Relaxed structures from a DFT study of the intrinsic stacking fault on (111) in a random zinc-blende Zn0.667Be0.333Se alloy

They can include metastable forms and reference structures, such as a clean host or a free molecule. Learned potentials proposed many of the starting structures, and made any amorphous part.

The alloy (Be24Se72Zn48), relaxed in r2SCAN:
144
Lattice="11.6612 -6.7326 0 0 13.4652 0 1.9435 1.1221 19.0702" pbc="T T T"
Zn 5.874 1.135 0.301
Zn 9.781 1.144 0.315
Zn 7.806 -2.277 0.35
Zn 1.887 1.084 0.437
Be 0.057 4.506 0.421
Be 11.634 4.46 0.363
Zn 3.933 4.583 0.394
Zn 7.803 4.561 0.366
Be 1.943 7.888 0.382
Zn 3.79 11.147 0.407
Be 5.826 7.884 0.465
Zn 9.695 7.851 0.46
Se 1.936 7.897 2.62
Se 11.693 -2.288 2.665
Se 5.894 1.093 2.724
Se 9.703 1.118 2.746
Se 11.589 4.641 2.688
Se 7.748 -2.452 2.788
Se 4.114 4.565 2.833
Se 7.831 4.638 2.823
Se 5.964 7.8 2.767
Se 3.712 11.289 2.839
Se 1.926 0.984 2.864
Se 9.588 7.774 2.895
Zn 9.69 -1.187 3.549
Zn 11.653 2.341 3.531
Zn 2.004 5.623 3.508
Zn 3.931 8.957 3.516
Zn 11.611 -4.543 3.603
Zn 5.822 -1.18 3.591
Zn 3.926 2.222 3.552
Zn 7.785 2.328 3.592
Be 9.701 5.641 3.605
Be 5.966 5.651 3.58
Be 7.783 8.912 3.605
Be 1.831 12.317 3.564
Se 6.009 5.545 5.867
Se 9.708 5.621 5.932
Se 3.928 8.942 5.944
Se 7.913 9.051 5.911
Se 1.797 12.243 5.85
Se 11.518 -4.58 6.037
Se 5.972 -1.184 6.026
Se 9.581 -1.147 5.989
Se 3.897 2.157 5.973
Se 7.768 2.394 6.016
Se 11.616 2.385 5.98
Se 1.917 5.589 5.953
Zn 3.957 4.465 6.73
Be 7.847 4.499 6.715
Be 11.599 4.526 6.675
Zn 5.953 7.843 6.707
Be 9.671 7.817 6.706
Zn 3.876 11.237 6.742
Be 7.798 -2.26 6.773
Zn 11.576 -2.271 6.799
Zn 1.893 1.052 6.774
Zn 9.682 1.144 6.828
Zn 1.912 7.89 6.769
Zn 5.889 1.107 6.903
Se 11.693 4.505 8.935
Se 7.809 4.295 9.01
Se 9.671 7.826 8.987
Se 7.755 -2.11 9.081
Se 5.858 7.829 9.133
Se 11.483 -2.175 9.224
Se 2.06 1.233 9.208
Se 3.884 4.317 9.174
Se 1.94 7.879 9.199
Se 4.033 11.355 9.185
Se 9.576 1.027 9.274
Se 5.866 1.119 9.361
Be 5.894 -1.089 9.948
Be 9.624 -1.143 9.943
Zn 11.574 2.274 9.944
Zn 5.878 5.516 9.874
Zn 9.711 5.556 9.9
Zn 1.948 12.385 9.929
Zn 11.608 -4.507 9.968
Be 3.95 2.208 9.97
Be 7.786 2.212 9.959
Zn 1.924 5.566 9.951
Zn 3.932 9.049 9.967
Zn 7.784 9.061 9.962
Se 9.705 -1.307 12.197
Se 5.857 -1.233 12.218
Se 3.905 2.227 12.214
Se 7.936 2.326 12.232
Se 5.867 5.633 12.285
Se 11.461 -4.618 12.419
Se 11.547 2.339 12.387
Se 9.803 5.533 12.367
Se 1.925 5.61 12.367
Se 3.984 9.112 12.401
Se 7.744 9.108 12.43
Se 1.768 12.438 12.352
Zn 7.822 -0.001 13.042
Be 9.665 -3.393 13.09
Zn 3.883 -0.061 13.067
Zn 11.565 0.005 13.089
Zn 1.871 3.278 13.083
Zn 5.893 3.355 13.094
Be 11.573 6.686 13.135
Zn 3.914 6.785 13.122
Zn 7.828 6.762 13.132
Be 5.833 10.162 13.129
Be 9.734 3.402 13.158
Zn 1.916 10.162 13.193
Se 9.704 -3.361 15.339
Se 11.612 6.575 15.397
Se 5.683 10.208 15.411
Se 3.923 -0.15 15.517
Se 7.933 0.08 15.486
Se 11.545 0.107 15.528
Se 1.974 3.305 15.509
Se 5.982 3.423 15.531
Se 9.742 3.385 15.485
Se 3.873 6.762 15.538
Se 7.739 6.6 15.555
Se 1.907 10.241 15.626
Be 9.731 1.203 16.235
Zn 9.7 7.839 16.244
Zn 7.741 -2.237 16.267
Zn 11.661 -2.218 16.279
Zn 1.914 0.999 16.273
Zn 5.878 1.108 16.26
Zn 3.938 4.48 16.349
Be 7.853 4.463 16.256
Be 11.638 4.497 16.264
Zn 5.84 7.937 16.341
Be 3.825 11.219 16.319
Zn 1.909 7.91 16.36
Se 9.765 1.116 18.481
Se 7.801 4.527 18.503
Se 11.744 4.576 18.552
Se 3.732 11.139 18.623
Se 11.839 -2.19 18.717
Se 5.814 1.092 18.671
Se 13.556 7.69 18.708
Se 9.58 7.994 18.679
Se 7.75 11.098 18.721
Se 3.826 4.543 18.787
Se 2.104 7.781 18.789
Se 5.842 8.062 18.792

The alloy (Be24Se72Zn48), relaxed in r2SCAN:
144
Lattice="11.6612 -6.7326 0 0 13.4652 0 -1.9435 1.1221 19.0689" pbc="T T T"
Zn 5.865 1.137 0.318
Zn 9.771 1.146 0.318
Zn 7.801 -2.275 0.388
Zn 1.898 1.079 0.427
Be 0.063 4.513 0.423
Zn 3.931 4.582 0.37
Zn 7.784 4.559 0.376
Be 1.954 7.882 0.392
Be 5.809 7.876 0.447
Zn 3.788 11.13 0.367
Be -0.024 11.194 0.374
Zn 9.691 7.854 0.467
Se 1.966 7.881 2.639
Se 5.871 1.099 2.745
Se 9.686 1.122 2.747
Se 0.052 4.452 2.664
Se 5.92 7.787 2.742
Se -0.056 11.377 2.703
Se 7.733 -2.451 2.834
Se 4.115 4.562 2.803
Se 7.786 4.642 2.834
Se 3.704 11.254 2.791
Se 1.955 0.976 2.852
Se 9.576 7.777 2.903
Zn 2.034 5.606 3.538
Zn 0.005 9.058 3.489
Zn 5.767 -1.186 3.572
Zn 9.71 -1.188 3.551
Zn -0.029 2.181 3.553
Zn 3.912 2.251 3.588
Zn 7.768 2.331 3.607
Be 9.678 5.625 3.564
Be 5.909 5.668 3.612
Be 7.714 8.868 3.579
Zn 3.938 8.968 3.591
Be 1.892 12.318 3.566
Se 9.611 5.515 5.847
Se 2.069 -1.189 5.858
Se 5.829 5.641 5.939
Se 7.624 8.867 5.862
Se 0.053 8.959 5.923
Se 5.686 -1.14 6.006
Se 9.7 -1.149 5.988
Se 0.004 2.178 5.972
Se 3.881 2.392 6.015
Se 7.726 2.39 6.037
Se 2.115 5.541 5.995
Se 4.042 9.057 6.043
Be 3.973 4.494 6.745
Be 7.728 4.544 6.677
Be 5.822 7.82 6.714
Zn 9.647 7.804 6.733
Zn 0.025 11.252 6.729
Zn 7.684 -2.316 6.754
Be 3.889 -2.232 6.76
Zn 9.705 1.166 6.772
Zn 0.058 4.456 6.788
Zn 2.049 7.858 6.752
Zn 1.992 1.076 6.853
Zn 5.784 1.146 6.85
Se 7.819 4.513 8.937
Se 3.939 4.293 9.03
Se 5.812 7.832 8.991
Se 3.852 -2.09 9.069
Se 9.828 -5.491 9.177
Se 7.59 -2.189 9.191
Se 9.725 1.147 9.204
Se -0.005 4.316 9.216
Se 1.969 7.836 9.171
Se 0.159 11.363 9.171
Se 5.695 1.028 9.289
Se 1.978 1.115 9.328
Zn 9.679 -1.17 9.95
Be 2.005 -1.078 9.948
Be 5.737 -1.146 9.93
Zn 7.698 2.279 9.942
Zn 2.001 5.514 9.886
Zn 5.842 5.563 9.908
Zn 9.735 5.667 9.916
Zn 3.91 9.075 9.949
Be 0.061 2.199 9.96
Be 3.899 2.206 9.961
Zn 7.735 8.963 9.982
Zn 0.043 9.064 9.98
Se 5.823 -1.311 12.187
Se 0.017 2.216 12.208
Se 4.045 2.322 12.232
Se 1.971 12.236 12.216
Se 1.981 5.633 12.296
Se 9.545 5.708 12.342
Se 9.691 -1.123 12.367
Se 7.659 2.339 12.386
Se 5.919 5.534 12.372
Se 7.58 8.847 12.425
Se 0.094 9.119 12.409
Se 3.863 9.112 12.422
Zn 3.94 -0.005 13.037
Zn 9.652 -3.455 13.086
Zn 7.674 0.006 13.096
Zn 2.002 3.351 13.09
Be 7.692 6.685 13.136
Zn 0.021 6.786 13.114
Zn 3.944 6.767 13.13
Be 5.783 10.073 13.089
Be 1.95 10.166 13.126
Zn -0.004 13.4 13.072
Be 5.847 3.401 13.158
Zn 9.684 3.435 13.195
Se 5.824 -3.363 15.339
Se 7.729 6.574 15.398
Se 1.801 10.211 15.406
Se 9.747 -3.429 15.512
Se 4.05 0.077 15.481
Se 7.658 0.108 15.536
Se 2.094 3.421 15.526
Se 5.856 3.383 15.487
Se -0.019 6.761 15.532
Se 0.036 13.313 15.52
Se 9.677 3.509 15.627
Se 3.856 6.6 15.552
Be 5.841 1.201 16.243
Be 3.967 4.459 16.249
Zn 5.816 7.837 16.246
Zn 7.774 -2.215 16.29
Zn 1.996 1.106 16.252
Zn 0.051 4.48 16.343
Be 7.749 4.499 16.271
Zn 9.69 7.731 16.279
Zn 1.951 7.936 16.322
Be -0.065 11.213 16.315
Zn 3.861 11.227 16.264
Zn 9.684 1.18 16.367
Se 5.868 1.113 18.493
Se 3.91 4.52 18.493
Se 7.85 4.582 18.564
Se -0.164 11.129 18.617
Se 7.948 -2.183 18.732
Se 1.933 1.084 18.66
Se 9.667 7.692 18.715
Se 5.69 7.991 18.68
Se 3.873 11.093 18.715
Se -0.064 4.54 18.779
Se -1.785 7.787 18.797
Se 1.948 8.059 18.769

The alloy (Be24Se72Zn48), relaxed in r2SCAN:
144
Lattice="11.6612 -6.7326 0 0 13.4652 0 0 -2.2442 19.0678" pbc="T T T"
Zn 5.873 1.142 0.298
Zn 9.769 1.15 0.306
Zn 7.804 -2.272 0.385
Zn 1.898 1.089 0.445
Be 0.049 4.512 0.422
Zn 7.788 4.547 0.375
Be 11.635 4.455 0.369
Zn 3.932 4.578 0.407
Be 1.944 7.892 0.383
Be 5.814 7.874 0.433
Zn 3.797 11.134 0.387
Zn 9.693 -5.615 0.474
Se 1.943 7.908 2.625
Se 5.894 1.112 2.719
Se 9.676 1.134 2.733
Se 0.022 4.456 2.661
Se 11.592 4.627 2.694
Se 5.936 7.792 2.715
Se 7.74 -2.435 2.831
Se 3.72 -2.2 2.815
Se 7.794 4.615 2.834
Se 9.575 -5.69 2.912
Se 1.949 0.991 2.873
Se 4.115 4.559 2.851
Be 1.861 -1.156 3.533
Zn 11.638 2.317 3.535
Zn 2.004 5.63 3.483
Zn 3.944 8.951 3.55
Be 7.715 -4.576 3.567
Zn 11.619 -4.537 3.586
Zn 5.789 -1.153 3.583
Zn 9.699 -1.155 3.572
Zn 3.945 2.221 3.617
Be 9.672 5.615 3.562
Be 5.949 5.685 3.593
Zn 7.772 2.313 3.67
Se 7.624 -4.516 5.845
Se 1.924 -1.214 5.793
Se 9.591 5.501 5.848
Se 1.982 5.596 5.921
Se 5.994 5.707 5.902
Se 11.631 -4.498 6.015
Se 5.818 -0.971 6.015
Se 9.668 -0.981 6.014
Se 11.541 2.157 5.984
Se 4.03 8.908 5.991
Se 4.058 2.166 6.057
Se 7.756 2.264 6.116
Zn 9.6 -5.669 6.713
Zn 1.981 1.038 6.738
Be 9.667 1.155 6.748
Zn 4.013 4.519 6.714
Be 7.76 4.483 6.707
Zn 11.612 4.472 6.748
Be 5.87 7.856 6.734
Zn 3.906 -2.25 6.839
Zn 7.725 -2.255 6.799
Zn 11.639 -2.188 6.793
Be 5.898 1.111 6.812
Zn 1.965 7.867 6.777
Se 9.762 1.124 8.99
Se 7.752 4.486 8.987
Se 5.875 0.914 9.072
Se 3.928 4.478 9.144
Se 5.82 8.001 9.05
Se 9.526 -5.548 9.157
Se 1.936 0.93 9.179
Se 0.012 4.512 9.219
Se 2.106 7.986 9.207
Se 0.118 11.349 9.184
Se 7.634 -2.354 9.253
Se 3.911 -2.247 9.319
Be 7.685 -4.516 9.921
Zn 11.625 -4.55 9.923
Zn 3.925 2.153 9.868
Zn 7.782 2.208 9.912
Zn 0.021 9.036 9.926
Be 3.961 9.019 9.935
Be 2.007 -1.165 9.971
Be 5.841 -1.175 9.961
Zn 9.63 -1.118 9.958
Zn 9.679 5.614 9.973
Zn 2.002 5.682 9.99
Zn 5.856 5.716 9.957
Se 7.771 -4.68 12.18
Se 1.966 -1.148 12.214
Se 5.994 -1.054 12.231
Se 3.924 8.869 12.21
Se 11.638 -4.498 12.347
Se 3.92 2.266 12.282
Se 9.602 -1.036 12.396
Se 7.863 2.172 12.376
Se 11.493 2.346 12.35
Se 9.527 5.484 12.419
Se 2.043 5.744 12.417
Se 5.807 5.745 12.424
Zn 5.89 -3.378 13.039
Zn 11.598 -6.822 13.088
Zn 9.625 -3.371 13.092
Zn 3.953 -0.014 13.086
Be 9.637 3.323 13.137
Zn 1.961 3.41 13.116
Zn 5.882 3.398 13.127
Be 7.729 6.707 13.086
Be 3.896 6.799 13.128
Zn 1.95 10.034 13.072
Be 7.79 0.033 13.158
Zn 11.631 0.067 13.189
Se 7.766 6.736 15.335
Se 9.675 3.212 15.398
Se 3.745 6.845 15.409
Se 5.992 -3.287 15.482
Se 9.603 -3.262 15.53
Se 0.032 -0.06 15.515
Se 7.798 0.019 15.484
Se 4.037 0.057 15.525
Se 5.796 3.237 15.55
Se 1.922 3.392 15.533
Se 1.982 9.951 15.52
Se 11.623 0.144 15.623
Be 7.787 -2.166 16.234
Be 5.907 1.099 16.247
Zn 7.76 4.47 16.244
Zn 9.716 -5.585 16.287
Zn 3.939 -2.257 16.258
Be 9.694 1.134 16.263
Zn 11.636 4.367 16.285
Zn 3.89 4.568 16.329
Be 1.882 7.852 16.314
Zn 5.806 7.862 16.262
Zn 11.626 -2.185 16.362
Zn 1.997 1.115 16.353
Se 7.815 -2.255 18.48
Se 5.848 1.16 18.492
Se 9.795 1.215 18.55
Se 1.786 7.77 18.615
Se 9.887 -5.556 18.727
Se 3.874 -2.279 18.669
Se 11.616 4.326 18.723
Se 7.64 4.616 18.678
Se 5.818 7.728 18.712
Se 1.879 1.18 18.791
Se 0.154 4.421 18.791
Se 3.888 4.687 18.778

The alloy (Be24Se72Zn48), relaxed in r2SCAN:
144
Lattice="11.6612 -6.7326 0 0 13.4652 0 -1.9435 1.1221 19.0683" pbc="T T T"
Zn 5.877 1.13 0.33
Zn 9.77 1.15 0.324
Zn 7.803 -2.289 0.379
Zn 1.902 1.096 0.412
Be 0.057 4.515 0.403
Zn 3.93 4.579 0.379
Zn 7.795 4.551 0.373
Be 1.94 7.896 0.397
Zn 3.788 11.136 0.375
Be -0.03 11.2 0.367
Be 5.811 7.873 0.457
Zn 9.688 7.854 0.492
Se 0.035 4.459 2.637
Se 1.934 7.912 2.647
Se -0.071 11.39 2.692
Se 7.736 -2.47 2.822
Se 1.951 1.014 2.835
Se 5.891 1.085 2.758
Se 9.684 1.126 2.754
Se 4.1 4.561 2.817
Se 7.808 4.626 2.83
Se 5.926 7.779 2.754
Se 3.695 11.273 2.798
Se 9.573 7.78 2.935
Zn 9.695 -1.189 3.534
Zn 2.004 5.625 3.499
Zn -0.025 9.088 3.527
Be 1.856 12.354 3.519
Zn 5.782 -1.206 3.571
Zn -0.036 2.205 3.555
Zn 3.931 2.241 3.583
Zn 7.776 2.327 3.641
Be 5.933 5.638 3.581
Be 9.684 5.631 3.59
Be 7.714 8.871 3.613
Zn 3.934 8.968 3.554
Se 1.928 -1.072 5.771
Se 5.952 5.529 5.872
Se 1.966 5.644 5.938
Se 9.604 5.563 5.89
Se 7.626 8.852 5.904
Se 5.821 -1.291 5.999
Se 9.68 -1.154 5.963
Se 0.012 2.257 5.968
Se 4.064 2.29 6.008
Se 3.986 9.04 5.994
Se -0.154 9.114 5.97
Se 7.759 2.363 6.08
Be 7.741 6.677 6.631
Be 5.868 3.399 6.736
Be 9.642 3.437 6.727
Zn 3.999 6.727 6.732
Zn -0.03 6.797 6.729
Be 5.843 10.056 6.741
Zn 1.933 10.165 6.718
Zn 9.629 -3.458 6.775
Zn 3.897 -0.025 6.822
Zn 7.718 0.013 6.791
Zn 2.013 3.356 6.812
Zn -0.042 13.428 6.754
Se 7.757 6.718 8.902
Se 5.864 -3.244 9.022
Se 5.664 3.304 9.007
Se 9.67 3.384 8.993
Se 9.876 -3.514 9.216
Se 7.627 -0.087 9.225
Se 0.163 0.036 9.218
Se -0.007 6.761 9.153
Se 3.908 6.784 9.168
Se 1.962 10.316 9.155
Se 3.897 -0.012 9.297
Se 1.989 3.184 9.256
Be 5.789 -1.167 9.919
Zn 9.693 -1.183 9.943
Be 3.919 2.194 9.941
Zn 7.683 2.265 9.912
Zn 1.957 5.544 9.913
Zn 5.862 5.556 9.94
Zn 9.731 5.663 9.872
Zn 7.754 8.939 9.934
Zn 0.013 9.076 9.932
Be 1.994 -1.074 9.981
Be 0.092 2.167 9.954
Zn 3.906 9.09 9.985
Se 5.849 -1.336 12.188
Se 0.04 2.217 12.211
Se 4.084 2.298 12.224
Se 1.972 5.636 12.325
Se 9.55 5.725 12.313
Se 1.962 12.247 12.25
Se 9.703 -1.126 12.366
Se 7.672 2.324 12.365
Se 5.933 5.522 12.398
Se 7.581 8.834 12.393
Se 0.087 9.125 12.375
Se 3.854 9.109 12.451
Zn 3.963 -0.025 13.043
Zn 9.656 -3.464 13.069
Zn 7.687 -0.003 13.101
Zn 2.035 3.339 13.085
Be 7.702 6.684 13.136
Zn 0.015 6.802 13.125
Zn 3.948 6.758 13.143
Be 5.79 10.058 13.09
Be 1.938 10.168 13.133
Zn -0.011 13.411 13.095
Be 5.868 3.385 13.162
Zn 9.686 3.448 13.17
Se 5.829 10.093 15.338
Se 7.736 6.577 15.398
Se 1.792 10.207 15.411
Se 9.75 -3.429 15.497
Se 4.058 0.069 15.487
Se 7.663 0.106 15.537
Se 2.106 3.416 15.523
Se 5.864 3.376 15.489
Se -0.019 6.772 15.538
Se 0.033 13.319 15.536
Se 9.679 3.515 15.607
Se 3.859 6.597 15.568
Be 5.848 1.195 16.248
Zn 7.778 -2.222 16.283
Zn 2.004 1.103 16.255
Zn 0.057 4.481 16.322
Be 3.973 4.455 16.258
Be 7.755 4.498 16.263
Zn 9.687 7.74 16.288
Zn 5.823 7.833 16.255
Zn 1.952 7.935 16.339
Be -0.068 11.216 16.316
Zn 3.861 11.216 16.262
Zn 9.683 1.191 16.364
Se 5.874 1.105 18.497
Se 3.914 4.514 18.505
Se 7.856 4.58 18.553
Se -0.166 11.137 18.617
Se 7.949 -2.193 18.722
Se 1.939 1.089 18.663
Se 9.665 7.702 18.721
Se 5.694 7.988 18.69
Se 3.868 11.087 18.715
Se -0.063 4.551 18.758
Se -1.789 7.795 18.792
Se 1.943 8.06 18.788

The alloy (Be24Se72Zn48), relaxed in r2SCAN:
144
Lattice="11.6612 -6.7326 0 0 13.4652 0 0 -2.2442 19.0687" pbc="T T T"
Zn 5.876 1.129 0.341
Zn 9.776 1.152 0.316
Zn 7.805 -2.287 0.373
Zn 1.903 1.098 0.439
Be 0.06 4.511 0.404
Be 11.631 4.469 0.368
Zn 3.932 4.579 0.389
Zn 7.793 4.556 0.369
Be 1.941 7.901 0.389
Zn 3.79 11.141 0.369
Zn 9.69 -5.612 0.493
Be 5.81 7.873 0.451
Se 0.043 4.451 2.638
Se 1.94 7.923 2.635
Se 9.697 1.132 2.746
Se 11.589 4.657 2.694
Se 5.925 7.778 2.745
Se 7.746 -2.474 2.816
Se 3.7 -2.188 2.792
Se 5.892 1.072 2.771
Se 4.107 4.557 2.83
Se 7.806 4.628 2.825
Se 9.572 -5.686 2.936
Se 1.955 1.015 2.866
Zn 9.706 -1.184 3.514
Be 1.858 -1.123 3.525
Zn 11.648 2.358 3.537
Zn 2.008 5.64 3.474
Zn 3.941 8.977 3.547
Be 7.708 -4.597 3.603
Zn 11.619 -4.531 3.582
Zn 5.793 -1.226 3.58
Zn 3.945 2.239 3.618
Zn 7.782 2.326 3.621
Be 5.938 5.646 3.585
Be 9.677 5.632 3.59
Se 1.933 -1.104 5.775
Se 7.612 -4.615 5.893
Se 9.694 -1.14 5.939
Se 5.966 5.554 5.883
Se 9.591 5.565 5.889
Se 1.969 5.687 5.906
Se 11.651 -4.482 6.001
Se 5.845 -1.33 6.009
Se 11.527 2.387 5.983
Se 3.999 9.052 5.985
Se 4.086 2.297 6.05
Se 7.773 2.366 6.054
Zn 11.618 -6.804 6.737
Zn 11.633 0.067 6.747
Zn 2.006 3.404 6.74
Be 5.919 3.436 6.741
Be 9.649 3.437 6.709
Zn 4 6.747 6.724
Be 7.752 6.708 6.664
Be 5.846 -3.442 6.8
Zn 9.586 -3.433 6.75
Zn 3.915 -0.059 6.776
Zn 7.728 0.017 6.753
Zn 1.958 10.143 6.782
Se 5.838 3.45 9.009
Se 9.692 3.375 8.96
Se 7.797 6.859 8.963
Se 5.85 -3.394 9.147
Se 9.554 -3.468 9.191
Se 0.169 -0.151 9.184
Se 3.915 -0.192 9.232
Se 7.586 -0.076 9.177
Se 11.601 0.003 9.176
Se 1.934 3.394 9.162
Se 3.904 6.925 9.156
Se 2.105 10.148 9.237
Zn 11.626 -4.557 9.92
Be 7.712 -4.538 9.87
Be 5.829 -1.214 9.945
Zn 3.924 2.184 9.861
Zn 7.755 2.237 9.942
Zn 9.692 5.611 9.928
Be 3.961 9.021 9.932
Zn 0.012 9.053 9.918
Be 2.033 -1.191 9.966
Zn 9.607 -1.152 9.986
Zn 1.978 5.688 9.981
Zn 5.858 5.713 9.959
Se 7.779 -4.702 12.154
Se 1.976 -1.142 12.217
Se 5.999 -1.096 12.23
Se 3.909 8.877 12.218
Se 11.641 -4.489 12.349
Se 3.933 2.269 12.284
Se 9.604 -1.057 12.422
Se 7.864 2.166 12.401
Se 11.493 2.369 12.351
Se 9.523 5.484 12.387
Se 2.04 5.75 12.411
Se 5.802 5.733 12.428
Zn 5.898 -3.409 13.048
Zn 11.595 -6.82 13.071
Zn 9.617 -3.394 13.11
Zn 3.971 -0.02 13.082
Be 9.636 3.33 13.142
Zn 1.97 3.413 13.115
Be 7.729 6.697 13.073
Be 3.892 6.801 13.125
Zn 1.948 10.049 13.094
Be 7.789 0.013 13.163
Zn 11.63 0.081 13.181
Zn 5.886 3.393 13.153
Se 7.768 6.73 15.327
Se 9.676 3.217 15.403
Se 3.742 6.843 15.407
Se 6 -3.3 15.49
Se 9.602 -3.272 15.545
Se 0.031 -0.063 15.5
Se 7.798 0.011 15.492
Se 4.047 0.055 15.521
Se 1.924 3.394 15.53
Se 1.983 9.954 15.536
Se 11.623 0.147 15.617
Se 5.796 3.232 15.573
Be 7.788 -2.172 16.249
Zn 9.717 -5.597 16.287
Zn 3.949 -2.257 16.257
Zn 1.999 1.111 16.332
Be 5.912 1.089 16.263
Be 9.695 1.134 16.263
Zn 11.635 4.372 16.29
Zn 7.761 4.472 16.251
Zn 3.888 4.57 16.335
Zn 5.806 7.849 16.264
Be 1.879 7.851 16.315
Zn 11.627 -2.182 16.357
Se 7.817 -2.257 18.5
Se 5.855 1.147 18.511
Se 9.798 1.218 18.552
Se 1.779 7.775 18.614
Se 9.894 -5.562 18.724
Se 3.88 -2.27 18.668
Se 11.614 4.339 18.727
Se 7.638 4.626 18.686
Se 5.812 7.723 18.715
Se 1.884 1.182 18.767
Se 0.158 4.426 18.788
Se 3.885 4.693 18.785

The alloy (Be24Se72Zn48), relaxed in r2SCAN:
144
Lattice="11.6612 -6.7326 0 0 13.4652 0 1.9435 1.1221 19.0725" pbc="T T T"
Zn 5.873 1.131 0.324
Zn 9.771 1.15 0.301
Zn 7.802 -2.292 0.366
Zn 1.899 1.098 0.429
Be 0.058 4.513 0.395
Zn 7.79 4.549 0.365
Be 11.632 4.466 0.369
Zn 3.928 4.583 0.389
Be 1.938 7.9 0.398
Zn 3.788 11.141 0.377
Be 5.81 7.872 0.459
Zn 9.689 7.851 0.494
Se 11.694 -2.271 2.626
Se 1.933 7.921 2.648
Se 9.686 1.135 2.728
Se 11.593 4.654 2.698
Se 7.739 -2.476 2.809
Se 5.886 1.086 2.75
Se 4.095 4.572 2.83
Se 7.8 4.621 2.821
Se 5.928 7.774 2.757
Se 3.707 11.28 2.801
Se 1.953 1.018 2.856
Se 9.576 7.776 2.937
Zn 9.691 -1.175 3.496
Zn 11.63 2.351 3.538
Zn 1.989 5.636 3.498
Be 1.865 12.349 3.53
Zn 11.622 -4.517 3.564
Zn 5.802 -1.201 3.571
Zn 3.939 2.252 3.593
Zn 7.775 2.319 3.62
Be 5.936 5.633 3.597
Be 9.672 5.618 3.581
Be 7.716 8.866 3.609
Zn 3.94 8.973 3.55
Se 1.936 12.379 5.784
Se 9.672 -1.126 5.917
Se 5.963 5.52 5.903
Se 9.574 5.537 5.872
Se 1.94 5.662 5.937
Se 7.626 8.854 5.901
Se 11.662 -4.451 5.98
Se 5.862 -1.276 6.001
Se 4.084 2.312 6.02
Se 11.485 2.36 5.985
Se 3.995 9.048 5.988
Se 7.76 2.336 6.055
Zn 9.605 -3.405 6.741
Be 9.611 3.409 6.73
Zn 3.988 6.726 6.701
Be 7.751 6.69 6.654
Zn 11.581 6.689 6.655
Zn 1.918 10.133 6.718
Be 5.853 10.073 6.734
Zn 3.927 -0.015 6.776
Zn 11.6 0.046 6.781
Zn 2.023 3.375 6.801
Be 5.915 3.371 6.778
Zn 7.752 0.015 6.863
Se 7.785 6.779 8.942
Se 9.545 3.293 9.004
Se 5.856 10.277 9.011
Se 5.878 3.199 9.083
Se 3.889 6.742 9.128
Se 11.637 6.711 9.086
Se 9.722 -3.235 9.178
Se 11.511 -0.094 9.218
Se 4.045 0.034 9.236
Se 2.117 3.23 9.235
Se 1.898 10.101 9.153
Se 7.787 -0.007 9.322
Zn 5.878 5.536 9.828
Be 5.887 -1.107 9.933
Be 4.008 2.188 9.924
Be 7.782 2.21 9.904
Zn 11.543 2.242 9.949
Zn 1.926 5.562 9.949
Zn 9.674 5.554 9.934
Zn 3.951 9.048 9.924
Zn 11.655 -4.501 9.995
Be 9.672 -1.147 9.975
Zn 7.743 9.034 9.957
Zn 1.976 12.393 9.96
Se 9.74 -1.317 12.228
Se 5.852 -1.246 12.217
Se 3.953 2.224 12.189
Se 7.955 2.304 12.199
Se 5.88 5.634 12.253
Se 11.483 -4.616 12.443
Se 11.545 2.326 12.395
Se 9.802 5.528 12.396
Se 1.934 5.616 12.371
Se 3.991 9.115 12.368
Se 7.734 9.092 12.43
Se 1.789 12.464 12.382
Zn 7.829 -0.017 13.034
Be 9.671 -3.405 13.094
Zn 3.908 -0.046 13.094
Zn 11.583 0.003 13.13
Zn 1.913 3.277 13.075
Zn 5.929 3.358 13.075
Zn 3.931 6.789 13.102
Be 5.83 10.153 13.13
Be 9.734 3.391 13.164
Be 11.582 6.69 13.152
Zn 7.824 6.753 13.152
Zn 1.921 10.168 13.173
Se 9.703 -3.373 15.343
Se 11.615 6.577 15.411
Se 5.681 10.207 15.41
Se 3.93 -0.142 15.537
Se 7.937 0.075 15.481
Se 1.985 3.302 15.503
Se 5.993 3.424 15.513
Se 9.743 3.378 15.492
Se 3.877 6.766 15.521
Se 11.553 0.103 15.558
Se 7.738 6.598 15.572
Se 1.909 10.243 15.613
Be 9.729 1.196 16.247
Zn 7.742 -2.241 16.265
Zn 11.663 -2.232 16.28
Zn 1.916 1.004 16.29
Zn 5.891 1.114 16.261
Zn 3.948 4.485 16.33
Be 7.855 4.457 16.26
Be 11.641 4.496 16.264
Zn 9.702 7.834 16.261
Zn 5.834 7.938 16.344
Be 3.823 11.218 16.316
Zn 1.922 7.919 16.361
Se 9.755 1.105 18.495
Se 7.792 4.516 18.507
Se 11.741 4.582 18.552
Se 3.722 11.14 18.62
Se 11.836 -2.198 18.72
Se 5.819 1.095 18.669
Se 13.555 7.701 18.728
Se 9.578 7.989 18.696
Se 7.75 11.087 18.717
Se 3.827 4.55 18.766
Se 2.103 7.793 18.789
Se 5.827 8.062 18.794
